Relaxed point defects in MoMg3N4 (Pmn21)

Each is one defect in a periodic cell, named by the atoms that it adds and removes. Nearby atoms may have rearranged, and its site needn't be the most stable one. Unless it was free, the lattice is the bulk crystal's, which may come from another functional.

N in place of one Mo atom (Mg24Mo7N33, charge +2, atomic moments summing to 2.1 μB), loosely relaxed in r2SCAN:
64
Lattice="6.727 5.8161 -5.2268 6.727 -5.8161 -5.2268 -6.727 5.8161 -5.2268" pbc="T T T"
N 6.717 4.808 -13.849
Mg 5.023 3.887 -13.119
Mg 8.42 3.896 -13.119
N 3.369 0.956 -11.238
N 10.101 1.066 -11.201
N 3.368 6.842 -11.223
N 6.72 0.782 -11.044
N 1.964 3.745 -11.001
N 5.223 3.915 -11.031
N 8.3 3.937 -11.019
N 1.527 9.691 -11.002
Mg 1.638 1.745 -10.523
Mg 5.046 1.916 -10.508
Mg 8.375 1.934 -10.479
Mo 6.746 4.819 -10.451
Mg 3.548 4.968 -10.461
Mg 1.677 7.684 -10.464
N -0.121 4.886 -9.031
N 6.767 -1.044 -8.635
N 6.721 4.796 -8.616
N 1.79 1.89 -8.458
N 3.375 -0.785 -8.385
N 10.083 -0.782 -8.41
N 8.484 1.84 -8.359
N -1.841 1.886 -8.426
N 4.919 1.857 -8.389
N 3.377 5.073 -8.378
N -1.821 7.681 -8.409
N 1.801 7.689 -8.398
Mg 8.453 -1.957 -7.964
Mg 1.691 3.916 -8.036
Mg 5.072 -1.862 -7.899
Mg -0.026 0.934 -7.888
Mg 6.696 0.861 -7.923
Mo 3.348 1.003 -7.856
Mg -1.759 3.872 -7.918
Mg 5.032 3.881 -7.878
Mg 8.401 3.869 -7.874
Mg -0.013 6.826 -7.892
Mo 10.068 0.993 -7.836
Mo 3.372 6.857 -7.812
N 3.317 1.034 -6.022
N 1.523 3.968 -5.916
N 6.69 -5.072 -5.822
N -0.021 0.787 -5.785
N 5.154 3.904 -5.785
N -1.538 3.954 -5.85
N 5.386 -1.559 -5.639
N 6.559 0.435 -5.647
Mg 5.106 -3.9 -5.251
Mg 3.273 -0.86 -5.259
Mg -1.657 1.959 -5.266
Mg 1.622 1.956 -5.313
Mg -3.368 4.829 -5.279
Mo 0.005 4.824 -5.265
Mg 3.351 4.895 -5.325
Mg 4.952 1.943 -5.246
Mo 6.708 4.787 -5.228
N 6.211 -0.697 -5.043
N 3.341 -0.798 -3.187
N 1.809 1.864 -3.196
N -1.812 1.946 -3.143
Mg -0.013 0.929 -2.697
Mo 3.355 0.98 -2.619

N in place of one Mo atom (Mg24Mo7N33, charge -2, atomic moments summing to 0.7 μB), loosely relaxed in r2SCAN:
64
Lattice="6.727 5.8161 -5.2268 6.727 -5.8161 -5.2268 -6.727 5.8161 -5.2268" pbc="T T T"
N 6.728 4.8 -13.84
Mg 5.007 3.901 -13.12
Mg 8.449 3.902 -13.12
Mo 3.384 6.821 -13.075
N 3.378 0.92 -11.227
N 10.078 0.92 -11.227
N 3.403 6.869 -11.228
N 6.728 0.815 -10.98
N 5.219 3.927 -11.039
N 8.237 3.927 -11.039
N 1.568 9.701 -10.99
N 1.84 3.809 -10.834
Mg 1.668 1.852 -10.569
Mg 3.459 4.913 -10.568
Mg 5.039 1.915 -10.492
Mg 8.418 1.915 -10.492
Mo 6.728 4.815 -10.446
Mg 1.695 7.695 -10.444
N 0.001 5.323 -10.287
N 0.001 5.176 -8.963
Mg -1.661 3.928 -8.699
Mg 1.664 3.928 -8.697
N 6.728 -1.058 -8.554
N 6.728 4.775 -8.595
N 3.384 -0.78 -8.374
N 10.072 -0.78 -8.374
N -1.786 1.831 -8.435
N 1.789 1.831 -8.435
N 4.924 1.874 -8.388
N 8.532 1.874 -8.388
N 3.413 5.055 -8.441
N -1.832 7.721 -8.372
N 1.835 7.721 -8.372
Mg 0.001 0.937 -7.864
Mg 6.729 0.86 -7.85
Mg 5.012 3.877 -7.866
Mg 8.444 3.877 -7.866
Mo 3.346 1.005 -7.848
Mo 3.382 6.8 -7.836
Mg 0.002 6.865 -7.82
Mg 5.069 -1.913 -7.629
Mg 8.388 -1.913 -7.629
N 3.327 1.053 -6.001
N 6.728 -5.116 -5.826
N 0.001 0.793 -5.757
N 5.162 3.884 -5.764
N -1.507 3.952 -5.816
N 1.51 3.952 -5.816
N 6.729 0.712 -5.661
N 4.889 -2.007 -5.607
Mg 5.061 -3.964 -5.342
Mg 3.27 -0.903 -5.341
Mg -1.641 1.987 -5.268
Mg 1.643 1.987 -5.267
Mg -3.301 4.817 -5.275
Mg 3.304 4.817 -5.275
Mg 5.035 1.879 -5.217
Mo 0.001 4.813 -5.205
Mo 6.728 4.77 -5.229
N 3.317 -0.762 -3.214
N -1.795 1.888 -3.143
N 1.798 1.888 -3.142
Mg 0.001 0.924 -2.696
Mo 3.349 0.984 -2.609

N in place of one Mo atom (Mg24Mo7N33, charge -4, atomic moments summing to 0.7 μB), loosely relaxed in r2SCAN:
64
Lattice="6.727 5.8161 -5.2268 6.727 -5.8161 -5.2268 -6.727 5.8161 -5.2268" pbc="T T T"
N 6.715 4.821 -13.833
Mg 5.01 3.856 -13.145
Mg 8.408 3.863 -13.114
N 3.403 0.895 -11.238
N 10.073 1.051 -11.219
N 3.437 6.903 -11.222
N 5.345 3.948 -11.083
N 8.34 3.981 -11.013
N 1.592 9.857 -11.005
N 2.187 3.707 -10.907
N 6.704 0.817 -10.819
Mg 1.664 1.86 -10.622
Mg 3.576 4.967 -10.57
Mg 1.702 7.82 -10.593
Mg 8.37 1.946 -10.492
Mg 5 1.963 -10.515
Mo 6.798 4.859 -10.456
Mg -0.081 6.558 -8.969
Mg 1.685 3.898 -8.904
N -0.251 4.527 -8.941
N 6.712 4.806 -8.6
N 6.754 -1.007 -8.471
N 1.779 1.797 -8.478
N -1.874 7.685 -8.464
N 10.103 -0.764 -8.394
N -1.819 1.853 -8.38
N 4.838 1.918 -8.406
N 8.547 1.914 -8.39
N 3.394 5.086 -8.425
N 1.801 7.68 -8.447
N 3.376 -0.819 -8.321
Mg -0.012 0.973 -7.878
Mg 4.994 3.911 -7.872
Mg 8.4 3.901 -7.859
Mo 3.309 1.003 -7.841
Mo 10.089 1.01 -7.84
Mg -1.756 3.885 -7.819
Mo 3.345 6.836 -7.844
Mg 5.091 -1.889 -7.7
Mg 6.7 0.933 -7.679
Mg 8.443 -1.887 -7.593
N 3.258 1.091 -5.997
N 6.692 -5.066 -5.81
N 0.009 0.842 -5.762
N 5.095 4.059 -5.798
N 6.694 1.221 -5.718
N -1.559 3.956 -5.746
N 1.52 4.013 -5.684
N 5.076 -1.861 -5.641
Mg 4.971 2.045 -5.384
Mg 3.288 4.938 -5.28
Mg 5.083 -3.874 -5.238
Mg 3.4 -0.842 -5.236
Mg -1.637 1.993 -5.219
Mg 1.628 2.036 -5.215
Mo 6.708 4.82 -5.231
Mg -3.319 4.863 -5.191
Mo 0.001 4.871 -5.122
N 6.222 -2.075 -4.861
N 3.304 -0.792 -3.166
N -1.81 1.925 -3.138
N 1.758 1.87 -3.115
Mg -0.035 0.941 -2.666
Mo 3.34 0.981 -2.607

Mg in place of one N atom (Mg25Mo8N31, charge +1), loosely relaxed in r2SCAN:
64
Lattice="6.727 5.8161 -5.2268 6.727 -5.8161 -5.2268 -6.727 5.8161 -5.2268" pbc="T T T"
N 6.725 4.668 -13.801
Mg 4.848 3.938 -13.312
Mg 8.604 3.941 -13.312
Mg 6.728 2.512 -12.283
N 3.361 0.975 -11.271
N 10.088 0.975 -11.271
N 3.393 6.745 -11.213
N 5.238 3.806 -11.144
N 8.212 3.807 -11.145
N 6.725 0.854 -11.014
N 1.656 3.824 -11.033
N 1.575 9.729 -10.985
Mg 1.67 7.695 -10.577
Mg 1.657 1.835 -10.497
Mg 3.401 4.806 -10.516
Mo 6.725 4.783 -10.493
Mg 4.971 1.834 -10.357
Mg 8.48 1.835 -10.356
Mo -0.002 10.571 -10.443
Mg -0.001 6.438 -8.77
N 6.724 -1.057 -8.684
N 6.725 4.768 -8.659
N 3.483 -0.789 -8.494
N 9.969 -0.793 -8.492
N -1.827 1.768 -8.405
N 1.821 1.771 -8.404
N 3.335 4.993 -8.406
N -1.694 7.67 -8.378
N 1.692 7.672 -8.376
N 4.925 1.877 -8.312
N 8.524 1.877 -8.31
Mg -1.645 3.802 -8.035
Mg 1.643 3.804 -8.031
Mg 5.057 -1.984 -7.911
Mg 8.391 -1.984 -7.912
Mg -0.002 0.862 -7.915
Mg 5.028 3.883 -7.852
Mg 8.422 3.884 -7.851
Mo -3.32 6.783 -7.872
Mo 3.318 6.781 -7.872
Mo 3.38 0.947 -7.825
Mg 6.725 0.853 -7.76
Mo 10.068 0.943 -7.825
N 3.329 0.928 -5.987
N -1.518 3.928 -5.911
N 1.513 3.929 -5.908
N 6.724 -5.117 -5.791
N 5.066 -1.992 -5.808
N -0.002 0.733 -5.807
N 5.148 3.913 -5.759
N 6.724 0.763 -5.642
Mg 5.052 1.879 -5.353
Mg -3.308 4.846 -5.376
Mg 3.305 4.846 -5.375
Mg 5.064 -3.981 -5.27
Mo 6.725 -1.297 -5.334
Mg 3.322 -1.01 -5.289
Mg -1.657 1.913 -5.321
Mg 1.653 1.914 -5.32
Mo -0.004 4.843 -5.313
N 3.388 -0.822 -3.178
N -1.852 1.832 -3.221
N 1.847 1.831 -3.219
Mg -0.003 0.905 -2.695

Mg in place of one N atom (Mg25Mo8N31, charge +3), loosely relaxed in r2SCAN:
64
Lattice="6.727 5.8161 -5.2268 6.727 -5.8161 -5.2268 -6.727 5.8161 -5.2268" pbc="T T T"
N 6.723 4.624 -13.786
Mg 8.641 3.943 -13.35
Mg 4.808 3.941 -13.339
Mg 6.729 2.7 -12.346
N 3.364 0.965 -11.28
N 10.086 0.964 -11.28
N 6.726 0.831 -11.194
N 5.237 3.828 -11.157
N 8.212 3.828 -11.157
N 3.372 6.753 -11.231
N 1.562 3.845 -10.964
N 1.574 9.698 -10.964
Mg 1.657 1.797 -10.522
Mg 3.423 4.813 -10.535
Mo 6.725 4.802 -10.481
Mg 1.687 7.68 -10.508
Mg 4.988 1.844 -10.421
Mg 8.464 1.844 -10.418
Mo -0.003 10.547 -10.433
N 6.724 -1.01 -8.723
N 6.725 4.769 -8.653
N 3.514 -0.786 -8.489
N 9.937 -0.786 -8.487
N -1.819 1.759 -8.434
N 1.815 1.758 -8.434
N 4.93 1.882 -8.357
N 8.519 1.881 -8.355
N 3.359 4.999 -8.429
N -1.699 7.657 -8.371
N 1.691 7.658 -8.371
Mg -0.002 6.335 -8.21
Mg -1.798 3.743 -7.983
Mg 1.794 3.741 -7.979
Mg 5.081 -1.97 -7.927
Mg 8.368 -1.97 -7.928
Mg -0.002 0.826 -7.901
Mg 6.724 0.908 -7.892
Mo 3.33 6.782 -7.873
Mo 3.393 0.949 -7.843
Mo 10.058 0.95 -7.842
Mg 5.044 3.881 -7.847
Mg 8.406 3.881 -7.845
N 3.351 0.938 -6.005
N -1.515 3.919 -5.924
N 1.512 3.919 -5.922
N 6.725 -5.14 -5.78
N -0.002 0.746 -5.793
N 5.162 -1.971 -5.735
N 6.725 0.683 -5.691
N 5.15 3.88 -5.741
Mo 6.726 -1.107 -5.355
Mg -3.308 4.844 -5.369
Mg 3.306 4.843 -5.366
Mg 5.065 -4.019 -5.295
Mg 3.298 -1.004 -5.312
Mg -1.662 1.902 -5.311
Mg 1.658 1.902 -5.31
Mg 5.036 1.864 -5.28
Mo -0.002 4.835 -5.347
N 3.363 -0.818 -3.204
N -1.849 1.854 -3.203
N 1.843 1.854 -3.202
Mg -0.003 0.896 -2.693
Mo 3.391 0.964 -2.646

Mg in place of one N atom (Mg25Mo8N31, charge +5), loosely relaxed in r2SCAN:
64
Lattice="6.727 5.8161 -5.2268 6.727 -5.8161 -5.2268 -6.727 5.8161 -5.2268" pbc="T T T"
N 6.727 4.793 -13.86
Mg 5.061 3.903 -13.089
Mg 8.392 3.903 -13.089
Mo 3.444 6.862 -13.086
N 3.413 6.898 -11.263
N 1.48 3.91 -11.004
N 5.163 3.939 -11.002
N 8.29 3.939 -11.002
N 1.544 9.828 -11.037
N 6.727 0.736 -10.9
Mg 1.877 1.815 -10.829
Mg 5.042 1.969 -10.457
Mg 8.412 1.969 -10.457
Mg 3.339 4.897 -10.535
Mg 1.671 7.802 -10.544
Mo -0.001 10.701 -10.451
Mo 6.726 4.797 -10.427
Mg 0.001 2.753 -9.579
N 6.727 4.798 -8.593
N -1.673 1.975 -8.492
N 1.674 1.974 -8.492
N -1.766 7.717 -8.458
N 1.766 7.717 -8.457
N 3.297 -0.735 -8.358
N 10.157 -0.735 -8.358
N 4.824 1.931 -8.396
N 8.63 1.932 -8.396
N 3.274 4.993 -8.45
N 6.727 -0.951 -8.276
Mg 4.838 -2.007 -8.056
Mg 8.615 -2.007 -8.057
Mg 6.727 1.264 -8
Mo 3.283 1.046 -7.859
Mg 5.019 3.962 -7.904
Mg 8.435 3.962 -7.903
Mo -3.249 6.753 -7.873
Mo 3.25 6.753 -7.873
Mg 0 0.814 -7.76
Mg 0 7.074 -7.742
Mg -2.032 3.74 -7.532
Mg 2.032 3.739 -7.53
Mo 6.727 -0.928 -6.277
N -3.173 6.71 -6.051
N 3.174 6.71 -6.05
N 3.314 1.082 -6.036
N 6.727 0.84 -5.876
N 5.245 -1.906 -5.779
N 5.182 4.011 -5.811
N 6.727 -4.882 -5.699
N 0 0.77 -5.714
Mg 4.849 -4.001 -5.597
N -1.524 3.927 -5.528
N 1.524 3.927 -5.526
Mg 3.387 -0.919 -5.309
Mg 5.056 1.986 -5.317
Mg -3.427 4.899 -5.181
Mg 3.427 4.9 -5.181
Mg -1.636 1.827 -5.133
Mg 1.636 1.826 -5.132
Mo -0.001 4.843 -5.027
N 3.452 -0.822 -3.223
N -1.857 1.804 -3.049
N 1.857 1.804 -3.046
Mg -0.001 0.907 -2.614

Mg in place of one N atom (Mg25Mo8N31, charge -1), loosely relaxed in r2SCAN:
64
Lattice="6.727 5.8161 -5.2268 6.727 -5.8161 -5.2268 -6.727 5.8161 -5.2268" pbc="T T T"
N 6.626 4.953 -13.76
Mg 4.949 3.77 -13.22
Mg 8.383 3.917 -13.146
Mg 5.79 5.878 -11.828
N 3.464 1.041 -11.269
N 3.589 6.784 -11.255
N 9.99 0.949 -11.209
N 5.154 4.012 -11.163
N 6.723 0.76 -11.068
N 8.463 3.829 -11.079
N 1.558 4.009 -11.085
N 1.57 9.747 -10.875
Mg 1.79 2.02 -10.696
Mg 1.74 7.7 -10.55
Mg 5.157 2.04 -10.489
Mg 3.398 4.833 -10.487
Mg 8.337 1.882 -10.416
Mo -0.033 10.637 -10.426
Mo 6.94 4.311 -10.14
Mg 0.08 1.239 -8.693
N 6.689 -0.965 -8.603
N 1.934 1.987 -8.59
N 0.007 4.771 -8.626
N 10.042 -0.816 -8.457
N -1.879 1.866 -8.532
N -1.811 7.618 -8.491
N 3.341 -0.758 -8.418
N 3.362 5.019 -8.377
N 1.808 7.673 -8.449
N 4.922 1.874 -8.337
N 8.504 1.866 -8.268
N 6.754 4.802 -8.341
Mg 8.376 -1.92 -7.954
Mg 4.999 -1.844 -7.855
Mo 3.345 1.019 -7.865
Mg 6.701 0.955 -7.865
Mo 10.068 0.956 -7.901
Mg -1.692 3.849 -7.873
Mg 1.691 3.889 -7.857
Mg -0.006 6.733 -7.93
Mg 5.021 3.884 -7.81
Mo 3.318 6.796 -7.813
Mg 8.458 3.871 -7.732
N 3.258 1.031 -6.014
N 5.167 -1.82 -5.793
N 6.738 0.81 -5.764
N 1.491 3.883 -5.773
N -1.613 4.004 -5.785
N 5.137 3.921 -5.704
N 6.743 -4.939 -5.641
Mg 4.944 -3.838 -5.435
Mg 3.348 -0.911 -5.258
Mg 1.475 1.808 -5.288
Mg 5.014 1.888 -5.33
Mg 3.299 4.82 -5.295
Mg -3.373 4.954 -5.26
Mo 6.733 -0.975 -5.244
Mo -0.033 4.835 -5.235
Mg -1.72 2.125 -5.075
N 3.364 -0.831 -3.145
N 1.779 1.86 -3.138
N -1.829 1.925 -3.022
Mg -0.012 0.925 -2.586
Mo 3.371 0.961 -2.645

Mg in place of one N atom (Mg25Mo8N31, charge -3), loosely relaxed in r2SCAN:
64
Lattice="6.727 5.8161 -5.2268 6.727 -5.8161 -5.2268 -6.727 5.8161 -5.2268" pbc="T T T"
N 6.798 5.033 -13.869
Mg 5.101 3.958 -13.156
Mg 8.42 3.953 -13.09
Mg 1.642 2.123 -11.375
N 3.354 0.956 -11.292
N 10.112 1.038 -11.184
N 1.598 4.119 -11.176
N 3.37 6.848 -11.203
N 1.57 9.712 -11.064
N 6.73 0.811 -11.045
N 5.163 3.968 -11.043
N 8.267 3.952 -10.982
Mg 4.999 1.917 -10.543
Mg 8.379 1.928 -10.501
Mg 3.371 4.905 -10.484
Mg 1.676 7.744 -10.473
Mo 0.048 4.844 -10.44
Mo 6.694 4.804 -10.381
Mg 1.737 0.658 -9.239
N 6.656 -0.951 -8.638
N 0.122 4.773 -8.596
N 10.135 -0.77 -8.452
N 3.233 -0.688 -8.532
N 5.054 1.96 -8.478
N 6.681 4.763 -8.538
N 8.482 1.848 -8.407
N -1.931 1.914 -8.428
N 3.348 5.065 -8.384
N 1.803 7.75 -8.381
N -1.702 7.747 -8.328
Mg 8.412 -1.803 -8.075
Mg 4.927 -1.78 -7.877
Mg 1.792 3.607 -7.866
Mg -1.626 3.883 -7.934
Mg 4.951 3.869 -7.855
Mg 8.417 3.856 -7.903
Mg 0.054 6.732 -7.889
Mg 6.694 0.952 -7.838
Mo 10.036 0.996 -7.841
Mo 3.349 6.846 -7.815
Mg -0.259 1.036 -7.615
Mo 3.662 1.107 -7.564
N -1.517 3.903 -5.857
N 6.816 -5.035 -5.805
N 5.209 -1.875 -5.778
N 5.116 3.906 -5.757
N 6.733 0.822 -5.738
N 3.422 0.993 -5.684
N 1.561 3.95 -5.706
N -0.064 0.81 -5.577
Mg -3.297 4.826 -5.386
Mg 5.145 -3.896 -5.26
Mo 6.714 4.766 -5.326
Mg 3.364 4.893 -5.314
Mg 3.385 -0.979 -5.235
Mg 1.685 1.925 -5.18
Mg 5.117 1.931 -5.16
Mg -1.724 1.98 -5.179
Mo -0.009 4.851 -5.247
N 3.373 -0.891 -3.158
N -1.842 1.954 -3.125
N 1.728 1.956 -3.042
Mg -0.061 0.931 -2.753
Mo 3.447 0.945 -2.755

Mg in place of one N atom (Mg25Mo8N31, charge +2, atomic moments summing to 0.8 μB), loosely relaxed in r2SCAN:
64
Lattice="6.727 5.8161 -5.2268 6.727 -5.8161 -5.2268 -6.727 5.8161 -5.2268" pbc="T T T"
N 6.725 4.639 -13.79
Mg 4.825 3.944 -13.321
Mg 8.624 3.944 -13.317
Mg 6.724 2.607 -12.31
N 3.366 0.967 -11.275
N 10.084 0.967 -11.275
N 3.385 6.749 -11.224
N 6.725 0.839 -11.137
N 5.24 3.814 -11.147
N 8.21 3.815 -11.146
N 1.623 3.828 -11.006
N 1.57 9.711 -10.979
Mg 1.664 1.815 -10.513
Mg 3.411 4.806 -10.526
Mo 6.725 4.792 -10.484
Mg 1.678 7.685 -10.54
Mg 4.986 1.83 -10.386
Mg 8.464 1.83 -10.386
Mo -0.002 10.557 -10.435
N 6.725 -1.013 -8.712
N 6.724 4.772 -8.653
Mg -0.001 6.405 -8.56
N 3.495 -0.784 -8.492
N 9.954 -0.784 -8.491
N -1.821 1.769 -8.421
N 1.817 1.77 -8.421
N 3.349 4.999 -8.418
N -1.707 7.674 -8.379
N 1.704 7.674 -8.378
N 4.932 1.877 -8.329
N 8.517 1.877 -8.329
Mg -1.724 3.778 -8.001
Mg 1.721 3.778 -8.002
Mg 5.072 -1.972 -7.924
Mg 8.378 -1.972 -7.924
Mg -0.002 0.84 -7.91
Mg 5.036 3.882 -7.85
Mg 8.414 3.883 -7.851
Mo 3.328 6.784 -7.872
Mg 6.725 0.879 -7.792
Mo 3.386 0.951 -7.834
Mo 10.063 0.951 -7.834
N 3.338 0.932 -5.997
N -1.521 3.92 -5.912
N 1.516 3.92 -5.912
N 6.725 -5.128 -5.776
N 5.1 -1.988 -5.781
N -0.002 0.737 -5.802
N 5.152 3.894 -5.751
N 6.725 0.714 -5.618
Mg -3.313 4.842 -5.372
Mg 3.308 4.842 -5.372
Mg 5.058 -4 -5.287
Mo 6.725 -1.223 -5.342
Mg 3.313 -1.011 -5.299
Mg -1.658 1.906 -5.314
Mg 1.654 1.906 -5.315
Mg 5.045 1.868 -5.313
Mo -0.002 4.842 -5.343
N 3.374 -0.817 -3.191
N -1.846 1.842 -3.21
N 1.842 1.843 -3.21
Mg -0.002 0.902 -2.687
Mo 3.396 0.968 -2.645

Mg in place of one N atom (Mg25Mo8N31, charge +4, atomic moments summing to 0.6 μB), loosely relaxed in r2SCAN:
64
Lattice="6.727 5.8161 -5.2268 6.727 -5.8161 -5.2268 -6.727 5.8161 -5.2268" pbc="T T T"
N 6.725 4.625 -13.791
Mg 4.812 3.95 -13.343
Mg 8.638 3.95 -13.343
Mg 6.725 2.737 -12.328
N 3.374 0.961 -11.292
N 10.076 0.961 -11.292
N 5.237 3.831 -11.157
N 8.213 3.831 -11.157
N 3.372 6.754 -11.239
N 1.547 3.841 -11.017
N 1.572 9.702 -10.977
Mg 3.425 4.809 -10.554
Mg 1.662 1.786 -10.54
Mo 6.725 4.809 -10.482
Mg 1.697 7.694 -10.514
Mg 4.983 1.851 -10.42
Mg 8.466 1.851 -10.42
Mo -0.002 10.551 -10.436
N 6.725 -0.989 -8.689
N 6.725 4.781 -8.657
N 3.512 -0.784 -8.488
N 9.938 -0.784 -8.488
N -1.818 1.761 -8.453
N 1.814 1.761 -8.452
N 3.345 4.991 -8.45
N 4.931 1.885 -8.354
N 8.519 1.885 -8.354
N -1.689 7.667 -8.378
N 1.686 7.667 -8.378
Mg -0.002 6.412 -8.186
Mg 5.069 -1.981 -7.965
Mg 8.38 -1.981 -7.965
Mg -0.002 0.828 -7.913
Mg 6.725 0.931 -7.887
Mg -1.925 3.679 -7.87
Mg 1.92 3.679 -7.87
Mg 5.055 3.891 -7.855
Mg 8.395 3.891 -7.855
Mo 3.319 6.779 -7.882
Mo 10.053 0.95 -7.848
Mo 3.397 0.95 -7.848
N 3.351 0.937 -6.013
N -0.002 6.634 -5.971
N -1.515 3.918 -5.882
N 1.511 3.918 -5.881
N 6.725 -5.137 -5.784
N 5.177 -1.975 -5.79
N -0.002 0.748 -5.802
N 5.15 3.886 -5.751
N 6.725 0.661 -5.649
Mo 6.725 -1.135 -5.376
Mg -3.326 4.853 -5.352
Mg 3.322 4.853 -5.351
Mg 5.061 -4.03 -5.314
Mg 3.298 -1.007 -5.327
Mg -1.66 1.88 -5.298
Mg 1.657 1.88 -5.299
Mg 5.026 1.878 -5.287
Mo -0.002 4.841 -5.312
N 3.378 -0.824 -3.222
N -1.857 1.842 -3.202
N 1.853 1.841 -3.202
Mg -0.002 0.897 -2.688
Mo 3.405 0.964 -2.655

Mg in place of one Mo atom (Mg25Mo7N32, charge -3, atomic moments summing to 0.7 μB), loosely relaxed in r2SCAN:
64
Lattice="6.727 5.8161 -5.2268 6.727 -5.8161 -5.2268 -6.727 5.8161 -5.2268" pbc="T T T"
N 6.728 4.793 -13.829
Mg 5.004 3.901 -13.118
Mg 8.452 3.902 -13.118
N 3.359 0.97 -11.239
N 10.098 0.97 -11.239
N 3.385 6.843 -11.243
N 6.728 0.809 -11.062
N 1.717 3.852 -10.976
N 5.199 3.957 -11.03
N 8.258 3.957 -11.029
N 1.57 9.778 -11.016
Mg 5.049 1.929 -10.543
Mg 8.408 1.929 -10.542
Mg 1.675 1.95 -10.512
Mo 6.728 4.841 -10.461
Mg 3.335 4.87 -10.517
Mg 1.642 7.726 -10.51
N 6.729 -1.002 -8.67
N 6.728 4.812 -8.611
N 4.9 1.889 -8.452
N 8.557 1.889 -8.452
N 3.383 -0.794 -8.424
N 10.074 -0.795 -8.424
N -1.805 1.819 -8.405
N 1.808 1.819 -8.405
N 0.001 4.801 -8.374
N 3.42 5.041 -8.404
N -1.855 7.723 -8.393
N 1.858 7.723 -8.392
Mg -1.714 3.881 -8.043
Mg 1.716 3.882 -8.046
Mg 0.001 6.762 -8.036
Mg 0.001 0.935 -7.898
Mo 3.37 0.982 -7.857
Mo 10.087 0.981 -7.857
Mg 5.042 3.876 -7.883
Mg 8.414 3.877 -7.883
Mg 5.056 -1.917 -7.758
Mg 8.401 -1.918 -7.757
Mg 6.729 0.936 -7.787
Mo 3.397 6.813 -7.848
N 3.345 1.027 -6.015
N 6.728 -5.055 -5.778
N 5.014 -1.964 -5.751
N 0.001 0.808 -5.794
N 6.729 0.976 -5.781
N -1.554 3.939 -5.849
N 1.556 3.939 -5.849
N 5.159 3.962 -5.789
Mg 5.055 -3.865 -5.285
Mg 6.729 -0.982 -5.295
Mg 3.396 -0.946 -5.29
Mg 5.088 1.909 -5.284
Mg -1.662 1.952 -5.289
Mg 1.665 1.952 -5.289
Mo 0.001 4.833 -5.292
Mg -3.338 4.863 -5.294
Mg 3.34 4.863 -5.294
Mo 6.728 4.81 -5.227
N 3.31 -0.775 -3.177
N -1.782 1.883 -3.195
N 1.785 1.882 -3.195
Mg 0.001 0.949 -2.651
Mo 3.333 0.997 -2.622

Mo in place of one N atom (Mg24Mo9N31, charge +1), loosely relaxed in r2SCAN:
64
Lattice="6.727 5.8161 -5.2268 6.727 -5.8161 -5.2268 -6.727 5.8161 -5.2268" pbc="T T T"
N 6.793 4.879 -13.857
Mg 5.062 3.908 -13.1
Mo 3.361 6.829 -13.064
Mg 8.44 3.864 -13.039
Mg 1.527 2.167 -11.315
N 10.079 1.026 -11.219
N 1.561 4.125 -11.158
N 3.358 6.86 -11.221
N 3.229 0.965 -11.132
N 6.703 0.777 -11.033
N 5.169 3.947 -11.005
N 8.266 3.935 -10.964
N 1.55 9.799 -11
Mg 5.018 1.922 -10.472
Mg 8.365 1.912 -10.49
Mg 3.37 4.915 -10.501
Mg 1.654 7.753 -10.475
Mo 6.707 4.794 -10.391
Mo 1.873 0.398 -9.452
N 6.69 -0.978 -8.65
N 0.079 4.778 -8.628
N 6.698 4.756 -8.552
N 3.37 -0.849 -8.514
N 10.152 -0.754 -8.422
N -1.825 1.889 -8.409
N 4.98 1.892 -8.403
N 8.531 1.867 -8.399
N 3.361 5.034 -8.392
N 1.797 7.7 -8.39
N -1.81 7.688 -8.304
Mg 8.448 -1.787 -8.044
Mg -1.633 3.873 -7.959
Mg 5.028 -1.924 -7.881
Mg 6.728 0.957 -7.864
Mg 1.758 3.832 -7.88
Mg 4.986 3.851 -7.88
Mg 8.412 3.863 -7.893
Mg 0.016 6.732 -7.891
Mo -3.352 6.783 -7.773
Mo 3.344 6.816 -7.828
Mg -0.131 0.932 -7.701
Mo 3.534 0.911 -7.719
N 3.3 1.022 -5.875
N -1.452 3.86 -5.878
N 6.719 -5 -5.814
N 5.174 -1.849 -5.78
N 1.594 3.93 -5.761
N 5.123 3.916 -5.759
N 6.69 0.842 -5.738
N -0.03 0.782 -5.642
Mg -3.205 4.693 -5.477
Mg 5.05 -3.873 -5.265
Mo 0.019 4.822 -5.256
Mo 6.669 4.814 -5.288
Mg 3.363 4.907 -5.288
Mg 3.344 -0.942 -5.207
Mo 6.732 -0.945 -5.241
Mg -1.689 1.92 -5.232
Mg 1.643 1.928 -5.17
Mg 5.014 1.922 -5.198
N -1.843 1.894 -3.164
N 3.371 -0.823 -3.088
N 1.765 1.921 -3.016
Mg -0.083 0.899 -2.762
